Relaxed structures: Fm-3m YP(100) on Fm-3m BaO(100)

1 cell of YP(100) on 1 of BaO(100), with [01-1] along [011]; the film is strained by −2.7% and −2.7% in the plane and +0.6% along its normal. The learned potential PET-MAD placed the film on the substrate, for up to three pairs of terminations. DFT then relaxed up to 6 Å on each side of the interface, with the rest of the substrate held and the rest of the film rigid, and the same atoms of each slab alone.

The interface (7 Ba, 7 O, 5 P and 5 Y atoms), relaxed in r2SCAN+rVV10:
24
Lattice="3.9007 0 0 0 3.9007 0 0 0 44.8" pbc="T T F"
Ba 3.9 3.9 6.965
O 1.946 1.942 7.103
O 3.893 0.004 9.636
Ba 1.953 1.954 9.694
Ba 0 0 12.475
O 1.95 1.95 12.475
O 0 0 15.233
Ba 1.95 1.95 15.233
Ba 0 0 17.991
O 1.95 1.95 17.991
Ba 1.952 1.949 20.741
O 0 3.899 20.676
Ba 0.004 3.899 23.515
O 1.954 1.949 23.824
Y 1.954 1.948 26.285
P 0.004 3.899 26.471
P 1.955 1.948 29.243
Y 0.005 3.898 29.285
Y 1.955 1.948 32.13
P 0.005 3.898 32.13
Y 0.006 0.001 34.983
P 1.953 1.951 34.963
Y 1.955 1.953 37.736
P 0.005 0.002 37.861

The slab of Fm-3m BaO(100) alone (7 Ba and 7 O atoms), relaxed in r2SCAN+rVV10:
14
Lattice="3.9007 0 0 0 3.9007 0 0 0 30.24" pbc="T T F"
Ba 3.9 3.9 6.85
O 1.946 1.942 6.988
O 3.893 0.004 9.521
Ba 1.953 1.954 9.579
Ba 0 0 12.36
O 1.95 1.95 12.36
O 0 0 15.118
Ba 1.95 1.95 15.118
Ba 0 0 17.876
O 1.95 1.95 17.876
O 0.003 0.001 20.733
Ba 1.954 1.95 20.652
O 1.947 1.956 23.243
Ba 0.005 0 23.38

The strained slab of Fm-3m YP(100) alone (5 P and 5 Y atoms), relaxed in r2SCAN+rVV10:
10
Lattice="3.9007 0 0 0 3.9007 0 0 0 25.6" pbc="T T F"
P 0.004 0.002 7.07
Y 1.955 1.953 7.194
Y 0.004 0 9.943
P 1.952 1.951 9.966
Y 1.957 1.949 12.798
P 0.006 3.899 12.798
P 1.955 1.952 15.631
Y 0.008 0.002 15.651
Y 1.957 1.954 18.404
P 0.007 0.003 18.53
